Relaxed structures from a DFT study of Cl substituting for Ru at the coincidence interface of RuAl(110) with Ti-terminated TiN(111)

They can include metastable forms and reference structures, such as a clean host or a free molecule. Learned potentials proposed many of the starting structures, and made any amorphous part.

A slab (Al78ClN63Ru77Ti84, net moment 14.7 μB), relaxed in r2SCAN with the first 68 atoms held:
303
Lattice="-2.9827 8.4365 0 -17.8964 -4.2182 0 0 0 33.09" pbc="T T F"
N -14.542 -3.151 12.512
N -12.57 -0.913 12.497
N -15.535 -0.338 12.491
N -18.515 0.248 12.505
N -10.617 1.309 12.548
N -13.598 1.882 12.526
N -16.556 2.457 12.535
N -11.647 4.104 12.512
N -14.607 4.693 12.485
N -3.623 5.074 12.537
N -17.485 -2.55 12.551
N -9.612 -1.518 12.564
N -4.587 0.071 12.612
N -7.617 0.705 12.587
N -2.596 2.283 12.603
N -5.631 2.909 12.602
N -19.497 3.048 12.554
N -8.658 3.514 12.564
N -6.622 5.694 12.595
N -9.627 6.313 12.62
N -4.571 7.875 12.579
Ti -11.995 2.434 13.645
Ti -12.896 -2.577 13.671
Ti -15.791 -1.997 13.681
Ti -18.78 -1.41 13.663
Ti -7.98 -0.923 13.706
Ti -10.929 -0.317 13.71
Ti -13.887 0.222 13.735
Ti -16.855 0.752 13.744
Ti -19.837 1.321 13.712
Ti -8.972 1.828 13.741
Ti -14.958 3.036 13.662
Ti -3.946 3.429 13.73
Ti -17.883 3.623 13.701
Ti -20.792 4.231 13.72
Ti -12.997 5.222 13.688
Ti -4.922 6.165 13.694
Ti -7.95 6.827 13.738
Ti -2.849 0.608 13.771
Ti -5.904 1.201 13.764
Ti -7.011 4.033 13.758
Ti -10.038 4.619 13.76
Ru -15.47 -3.628 15.797
Ru -12.335 0.42 15.821
Ru -9.36 0.365 15.821
Ru -15.378 0.53 15.838
Ru -18.414 0.641 15.845
Ru -15.34 4.634 15.788
Ru -6.486 0.363 15.936
Ru -0.652 0.641 15.897
Ru -12.19 4.625 15.875
Ru -6.302 4.822 15.922
Ru -3.452 4.836 15.864
Al -13.932 -1.593 16.047
Ru -3.638 0.549 16
Ru -9.165 4.659 15.965
Al -10.859 -1.746 16.077
Al -17.003 -1.483 16.068
Al -13.752 2.548 16.07
Al -10.732 2.527 16.069
Al -7.798 2.546 16.138
Al -16.845 2.63 16.089
Al -2.088 2.718 16.123
Al -19.919 2.755 16.115
Al -7.808 -1.767 16.24
Al -4.996 2.647 16.172
Al -4.99 6.977 16.248
Al -7.888 6.814 16.363
Ti -17.89 -4.203 6.531
Ti -12.9 -2.586 6.5
Ti -15.892 -1.993 6.508
Ti -18.882 -1.392 6.531
Ti -7.923 -0.965 6.541
Ti -10.908 -0.364 6.515
Ti -13.898 0.226 6.502
Ti -16.889 0.818 6.508
Ti -19.877 1.419 6.529
Ti -8.919 1.845 6.538
Ti -11.901 2.445 6.516
Ti -14.89 3.04 6.504
Ti -17.882 3.633 6.511
Ti -9.914 4.658 6.541
Ti -12.895 5.257 6.517
Ti -4.961 6.248 6.55
Ti -2.974 0.623 6.551
Ti -5.945 1.236 6.555
Ti -3.969 3.437 6.551
Ti -6.941 4.049 6.556
Ti -7.932 6.863 6.556
N -16.224 -3.674 7.629
N -11.242 -2.048 7.623
N -14.23 -1.455 7.616
N -17.218 -0.861 7.63
N -9.254 0.165 7.648
N -12.239 0.762 7.623
N -15.228 1.354 7.615
N -18.214 1.952 7.63
N -10.25 2.979 7.647
N -13.235 3.574 7.622
N -16.222 4.166 7.616
N -11.243 5.792 7.648
N -6.276 -0.438 7.674
N -1.311 1.149 7.657
N -4.291 1.76 7.677
N -7.271 2.373 7.672
N -2.307 3.96 7.654
N -5.289 4.572 7.675
N -8.266 5.185 7.672
N -3.3 6.775 7.656
N -6.281 7.387 7.677
Ti -14.565 -3.139 8.823
Ti -17.542 -2.546 8.846
Ti -9.59 -1.515 8.845
Ti -12.573 -0.921 8.824
Ti -15.559 -0.326 8.828
Ti -18.543 0.272 8.846
Ti -10.586 1.294 8.848
Ti -13.571 1.888 8.825
Ti -16.552 2.481 8.828
Ti -19.532 3.083 8.848
Ti -14.569 4.705 8.827
Ti -4.623 0.086 8.899
Ti -7.605 0.695 8.877
Ti -2.628 2.278 8.875
Ti -5.613 2.891 8.89
Ti -8.599 3.507 8.881
Ti -11.586 4.111 8.85
Ti -3.628 5.094 8.871
Ti -6.613 5.707 8.886
Ti -9.594 6.317 8.874
Ti -4.621 7.908 8.875
N -12.906 -2.599 10.071
N -15.878 -2.01 10.081
N -18.864 -1.41 10.103
N -7.937 -0.978 10.125
N -10.921 -0.377 10.089
N -13.901 0.212 10.071
N -2.961 0.61 10.137
N -16.877 0.803 10.078
N -5.95 1.226 10.148
N -19.859 1.403 10.101
N -8.936 1.835 10.119
N -11.922 2.431 10.083
N -14.906 3.019 10.069
N -3.962 3.416 10.127
N -17.876 3.614 10.081
N -6.954 4.036 10.137
N -20.852 4.217 10.106
N -9.935 4.65 10.119
N -12.913 5.249 10.086
N -4.951 6.236 10.129
N -7.938 6.85 10.146
Ti -16.206 -3.687 11.35
Ti -11.242 -2.051 11.326
Ti -14.215 -1.462 11.313
Ti -17.205 -0.879 11.325
Ti -12.261 0.762 11.334
Ti -15.223 1.345 11.343
Ti -10.28 2.971 11.347
Ti -13.266 3.564 11.31
Ti -16.227 4.158 11.315
Ti -6.28 -0.448 11.389
Ti -9.279 0.17 11.362
Ti -1.287 1.131 11.378
Ti -4.27 1.754 11.418
Ti -18.197 1.917 11.35
Ti -7.277 2.36 11.392
Ti -2.309 3.938 11.36
Ti -5.304 4.562 11.386
Ti -8.296 5.195 11.406
Ti -11.267 5.785 11.373
Ti -3.272 6.752 11.365
Ti -6.266 7.378 11.399
Al -16.869 4.731 18.044
Al -16.904 -3.652 18.091
Ru -9.385 -1.673 18.15
Ru -15.397 -1.579 18.087
Ru -12.378 -1.642 18.078
Ru -18.392 -1.541 18.138
Al -10.865 0.448 18.066
Al -16.882 0.545 18.072
Al -13.86 0.482 18.055
Ru -15.348 2.603 18.094
Ru -12.338 2.561 18.103
Ru -9.366 2.568 18.143
Ru -18.374 2.662 18.113
Al -13.843 4.673 18.057
Al -10.84 4.657 18.148
Al -1.975 4.784 18.101
Al -7.915 0.465 18.153
Al -4.966 0.513 18.226
Al -1.991 0.567 18.177
Ru -6.411 2.607 18.19
Ru -3.459 2.654 18.176
Al -7.85 4.699 18.211
Al -4.912 4.751 18.174
Ru -3.455 6.9 18.184
Ru -9.393 6.785 18.278
Ru -6.409 6.863 18.281
Al -16.868 -1.583 20.229
Al -13.876 -1.605 20.197
Al -10.9 -1.628 20.231
Ru -18.361 0.53 20.219
Ru -15.367 0.509 20.191
Ru -12.375 0.485 20.194
Ru -9.409 0.479 20.234
Al -16.859 2.623 20.212
Al -13.863 2.598 20.211
Al -10.882 2.591 20.244
Ru -18.354 4.744 20.199
Ru -15.367 4.712 20.184
Ru -12.383 4.692 20.221
Al -7.931 -1.627 20.312
Ru -6.429 0.496 20.292
Ru -3.441 0.525 20.302
Ru -0.458 0.538 20.257
Al -19.844 2.644 20.27
Al -7.908 2.6 20.286
Al -4.916 2.625 20.313
Al -1.961 2.637 20.282
Ru -9.392 4.699 20.275
Ru -6.4 4.727 20.3
Ru -3.427 4.751 20.264
Al -4.909 6.855 20.343
Al -7.901 6.83 20.362
Ru -15.358 -1.599 22.325
Ru -12.39 -1.611 22.335
Al -16.853 0.511 22.309
Al -13.867 0.503 22.299
Al -10.902 0.495 22.332
Ru -18.342 2.625 22.348
Ru -15.363 2.612 22.325
Ru -12.382 2.605 22.341
Al -16.854 4.724 22.306
Al -13.883 4.712 22.316
Al -10.902 4.713 22.35
Al -16.861 -3.702 22.353
Ru -18.348 -1.594 22.36
Ru -9.423 -1.619 22.373
Al -7.932 0.493 22.366
Al -4.922 0.508 22.403
Al -1.938 0.518 22.402
Ru -9.408 2.606 22.376
Ru -6.421 2.611 22.402
Ru -3.429 2.619 22.437
Al -7.911 4.722 22.385
Al -4.907 4.728 22.397
Al -1.94 4.732 22.366
Ru -9.412 6.825 22.409
Ru -6.411 6.837 22.428
Ru -3.425 6.847 22.406
Al -16.839 -1.599 24.418
Al -13.877 -1.603 24.443
Ru -18.317 0.508 24.43
Ru -15.346 0.514 24.401
Ru -12.392 0.5 24.426
Ru -9.422 0.496 24.45
Al -16.844 2.619 24.433
Al -13.87 2.615 24.434
Ru -18.332 4.729 24.424
Ru -15.369 4.72 24.422
Ru -12.397 4.718 24.435
Al -10.912 -1.609 24.46
Al -7.929 -1.609 24.481
Ru -6.439 0.505 24.462
Ru -0.455 0.534 24.514
Al -19.811 2.63 24.475
Al -10.905 2.606 24.47
Al -7.929 2.607 24.485
Al -4.939 2.613 24.505
Al -1.9 2.625 24.507
Ru -9.421 4.713 24.464
Ru -6.423 4.711 24.473
Ru -3.417 4.716 24.53
Al -7.927 6.824 24.509
Al -4.925 6.835 24.517
Ru -3.436 0.525 24.558
Al -16.819 -3.77 26.517
Ru -15.407 -1.587 26.525
Ru -12.404 -1.597 26.548
Al -5.015 0.438 26.534
Al -13.89 0.502 26.514
Al -10.914 0.502 26.532
Al -7.943 0.483 26.543
Al -16.808 0.563 26.493
Ru -15.348 2.645 26.529
Al -13.882 4.738 26.525
Al -10.926 4.703 26.541
Al -4.987 4.749 26.546
Al -16.857 4.762 26.529
Al -1.823 4.782 26.517
Ru -9.426 -1.611 26.562
Ru -18.243 -1.521 26.621
Al -1.902 0.383 26.604
Ru -18.288 2.639 26.558
Ru -12.404 2.607 26.55
Ru -9.42 2.604 26.575
Ru -6.455 2.602 26.566
Al -7.943 4.721 26.554
Ru -9.451 6.802 26.588
Ru -6.456 6.821 26.596
Ru -3.399 6.756 26.571
Cl -1.804 1.808 28.381

A slab (Al78ClN63Ru77Ti84, net moment 14.5 μB), relaxed in r2SCAN with the first 68 atoms held:
303
Lattice="-2.9827 8.4365 0 -17.8964 -4.2182 0 0 0 33.09" pbc="T T F"
N -14.542 -3.151 12.512
N -12.57 -0.913 12.497
N -15.535 -0.338 12.491
N -18.515 0.248 12.505
N -10.617 1.309 12.548
N -13.598 1.882 12.526
N -16.556 2.457 12.535
N -11.647 4.104 12.512
N -14.607 4.693 12.485
N -3.623 5.074 12.537
N -17.485 -2.55 12.551
N -9.612 -1.518 12.564
N -4.587 0.071 12.612
N -7.617 0.705 12.587
N -2.596 2.283 12.603
N -5.631 2.909 12.602
N -19.497 3.048 12.554
N -8.658 3.514 12.564
N -6.622 5.694 12.595
N -9.627 6.313 12.62
N -4.571 7.875 12.579
Ti -11.995 2.434 13.645
Ti -12.896 -2.577 13.671
Ti -15.791 -1.997 13.681
Ti -18.78 -1.41 13.663
Ti -7.98 -0.923 13.706
Ti -10.929 -0.317 13.71
Ti -13.887 0.222 13.735
Ti -16.855 0.752 13.744
Ti -19.837 1.321 13.712
Ti -8.972 1.828 13.741
Ti -14.958 3.036 13.662
Ti -3.946 3.429 13.73
Ti -17.883 3.623 13.701
Ti -20.792 4.231 13.72
Ti -12.997 5.222 13.688
Ti -4.922 6.165 13.694
Ti -7.95 6.827 13.738
Ti -2.849 0.608 13.771
Ti -5.904 1.201 13.764
Ti -7.011 4.033 13.758
Ti -10.038 4.619 13.76
Ru -15.47 -3.628 15.797
Ru -12.335 0.42 15.821
Ru -9.36 0.365 15.821
Ru -15.378 0.53 15.838
Ru -18.414 0.641 15.845
Ru -15.34 4.634 15.788
Ru -6.486 0.363 15.936
Ru -0.652 0.641 15.897
Ru -12.19 4.625 15.875
Ru -6.302 4.822 15.922
Ru -3.452 4.836 15.864
Al -13.932 -1.593 16.047
Ru -3.638 0.549 16
Ru -9.165 4.659 15.965
Al -10.859 -1.746 16.077
Al -17.003 -1.483 16.068
Al -13.752 2.548 16.07
Al -10.732 2.527 16.069
Al -7.798 2.546 16.138
Al -16.845 2.63 16.089
Al -2.088 2.718 16.123
Al -19.919 2.755 16.115
Al -7.808 -1.767 16.24
Al -4.996 2.647 16.172
Al -4.99 6.977 16.248
Al -7.888 6.814 16.363
Ti -17.89 -4.203 6.53
Ti -12.9 -2.586 6.501
Ti -15.892 -1.992 6.508
Ti -18.881 -1.392 6.531
Ti -7.923 -0.964 6.541
Ti -10.908 -0.364 6.515
Ti -13.898 0.226 6.502
Ti -16.889 0.818 6.508
Ti -19.877 1.419 6.528
Ti -8.919 1.845 6.538
Ti -11.9 2.445 6.516
Ti -14.89 3.041 6.504
Ti -17.882 3.633 6.511
Ti -9.914 4.658 6.541
Ti -12.896 5.257 6.517
Ti -4.961 6.248 6.55
Ti -2.974 0.623 6.551
Ti -5.945 1.236 6.555
Ti -3.969 3.437 6.551
Ti -6.941 4.049 6.556
Ti -7.932 6.863 6.556
N -16.224 -3.674 7.629
N -11.242 -2.048 7.623
N -14.23 -1.455 7.616
N -17.218 -0.861 7.63
N -9.254 0.165 7.648
N -12.239 0.762 7.623
N -15.228 1.354 7.615
N -18.214 1.952 7.63
N -10.25 2.979 7.647
N -13.235 3.574 7.622
N -16.222 4.166 7.616
N -11.243 5.792 7.648
N -6.275 -0.438 7.674
N -1.311 1.149 7.656
N -4.291 1.76 7.676
N -7.271 2.373 7.672
N -2.307 3.96 7.653
N -5.289 4.572 7.675
N -8.266 5.185 7.672
N -3.3 6.775 7.656
N -6.281 7.387 7.677
Ti -14.565 -3.139 8.823
Ti -17.542 -2.546 8.846
Ti -9.59 -1.515 8.845
Ti -12.573 -0.921 8.824
Ti -15.559 -0.326 8.828
Ti -18.543 0.272 8.846
Ti -10.586 1.294 8.848
Ti -13.571 1.888 8.825
Ti -16.552 2.481 8.828
Ti -19.532 3.083 8.848
Ti -14.569 4.705 8.827
Ti -4.623 0.086 8.899
Ti -7.605 0.695 8.877
Ti -2.628 2.278 8.875
Ti -5.613 2.891 8.889
Ti -8.599 3.507 8.881
Ti -11.586 4.111 8.85
Ti -3.628 5.094 8.871
Ti -6.613 5.707 8.886
Ti -9.594 6.317 8.874
Ti -4.621 7.908 8.875
N -12.906 -2.599 10.072
N -15.878 -2.01 10.081
N -18.864 -1.41 10.103
N -7.937 -0.978 10.125
N -10.921 -0.377 10.089
N -13.901 0.212 10.071
N -2.961 0.61 10.137
N -16.877 0.803 10.078
N -5.95 1.226 10.148
N -19.859 1.403 10.101
N -8.936 1.835 10.119
N -11.922 2.431 10.083
N -14.906 3.019 10.069
N -3.962 3.416 10.127
N -17.877 3.614 10.081
N -6.954 4.036 10.137
N -20.852 4.217 10.106
N -9.935 4.65 10.119
N -12.913 5.249 10.086
N -4.951 6.236 10.129
N -7.938 6.85 10.146
Ti -16.206 -3.687 11.35
Ti -11.242 -2.051 11.326
Ti -14.215 -1.461 11.312
Ti -17.205 -0.879 11.325
Ti -12.26 0.762 11.333
Ti -15.223 1.345 11.343
Ti -10.28 2.971 11.347
Ti -13.266 3.564 11.31
Ti -16.227 4.158 11.315
Ti -6.28 -0.448 11.389
Ti -9.279 0.17 11.362
Ti -1.287 1.131 11.378
Ti -4.27 1.754 11.418
Ti -18.197 1.917 11.35
Ti -7.277 2.36 11.392
Ti -2.309 3.938 11.36
Ti -5.303 4.562 11.386
Ti -8.296 5.195 11.407
Ti -11.267 5.785 11.373
Ti -3.272 6.752 11.365
Ti -6.266 7.378 11.399
Al -16.896 -3.65 18.088
Ru -15.393 -1.577 18.088
Ru -12.378 -1.641 18.082
Ru -18.388 -1.535 18.134
Al -10.869 0.448 18.074
Al -16.876 0.546 18.074
Al -13.86 0.483 18.064
Ru -15.347 2.604 18.098
Ru -12.341 2.559 18.111
Ru -9.371 2.566 18.145
Ru -18.367 2.666 18.117
Al -16.864 4.733 18.054
Al -13.844 4.673 18.064
Al -1.971 4.786 18.099
Ru -9.387 -1.675 18.151
Al -7.919 0.463 18.151
Al -4.97 0.513 18.218
Al -1.992 0.57 18.166
Ru -6.416 2.605 18.183
Ru -3.46 2.656 18.172
Al -10.845 4.655 18.154
Al -7.857 4.698 18.209
Al -4.912 4.753 18.164
Ru -3.452 6.903 18.181
Ru -9.396 6.782 18.277
Ru -6.41 6.863 18.277
Al -16.861 -1.58 20.23
Al -13.876 -1.607 20.211
Al -10.899 -1.628 20.239
Ru -18.352 0.537 20.22
Ru -15.366 0.509 20.202
Ru -12.38 0.481 20.209
Ru -9.408 0.476 20.238
Ru -0.457 0.544 20.239
Al -16.845 2.628 20.23
Al -13.871 2.595 20.228
Ru -18.348 4.746 20.208
Ru -15.359 4.714 20.199
Ru -12.388 4.687 20.236
Al -7.934 -1.632 20.315
Ru -6.433 0.491 20.282
Ru -3.441 0.527 20.286
Al -19.837 2.647 20.26
Al -10.886 2.586 20.251
Al -7.91 2.597 20.283
Al -4.93 2.623 20.294
Al -1.953 2.644 20.268
Ru -9.397 4.696 20.282
Ru -6.403 4.725 20.286
Ru -3.43 4.751 20.253
Al -4.911 6.856 20.328
Al -7.904 6.828 20.355
Al -16.859 -3.694 22.331
Ru -15.363 -1.598 22.336
Ru -12.389 -1.61 22.341
Al -16.849 0.518 22.326
Al -13.876 0.505 22.327
Al -10.896 0.493 22.336
Ru -18.346 2.625 22.349
Al -16.847 4.722 22.327
Al -1.943 4.736 22.348
Ru -18.346 -1.586 22.355
Ru -9.421 -1.622 22.38
Al -7.921 0.49 22.363
Al -4.931 0.506 22.38
Al -1.938 0.523 22.365
Ru -15.36 2.614 22.374
Ru -12.387 2.607 22.351
Ru -9.4 2.606 22.376
Ru -6.421 2.613 22.399
Ru -3.439 2.624 22.388
Al -13.884 4.708 22.355
Al -10.91 4.711 22.372
Al -7.901 4.721 22.379
Al -4.919 4.733 22.378
Ru -9.406 6.822 22.409
Ru -6.408 6.841 22.42
Ru -3.426 6.849 22.391
Al -13.879 -1.605 24.449
Ru -18.347 0.52 24.43
Ru -12.376 0.503 24.424
Ru -9.392 0.497 24.444
Al -16.868 2.626 24.449
Al -10.895 2.605 24.447
Ru -18.356 4.73 24.416
Al -16.867 -1.6 24.452
Al -10.893 -1.609 24.471
Al -7.916 -1.617 24.477
Ru -15.37 0.522 24.48
Ru -6.42 0.504 24.468
Ru -3.432 0.515 24.468
Ru -0.454 0.517 24.453
Al -19.836 2.624 24.47
Al -13.849 2.604 24.48
Al -7.913 2.614 24.497
Al -4.929 2.619 24.494
Al -1.939 2.625 24.466
Ru -15.368 4.705 24.509
Ru -12.4 4.697 24.497
Ru -9.398 4.719 24.457
Ru -6.417 4.725 24.479
Ru -3.433 4.728 24.462
Al -7.907 6.834 24.505
Al -4.917 6.838 24.512
Al -16.855 -3.685 26.527
Ru -15.394 -1.562 26.544
Al -13.83 0.445 26.485
Al -16.925 0.469 26.506
Al -10.894 0.456 26.515
Ru -18.358 2.627 26.534
Al -10.873 4.749 26.524
Al -1.94 4.717 26.532
Al -16.936 4.791 26.496
Ru -18.373 -1.616 26.562
Ru -12.396 -1.616 26.551
Ru -9.362 -1.563 26.565
Al -7.893 0.545 26.553
Al -4.924 0.51 26.556
Al -1.947 0.484 26.552
Ru -12.338 2.529 26.622
Ru -9.453 2.59 26.553
Ru -6.414 2.631 26.587
Ru -3.429 2.613 26.573
Al -7.936 4.705 26.565
Al -4.909 4.737 26.558
Al -13.844 4.819 26.579
Ru -9.405 6.844 26.578
Ru -6.423 6.823 26.591
Ru -3.408 6.843 26.582
Cl -13.822 3.401 28.364
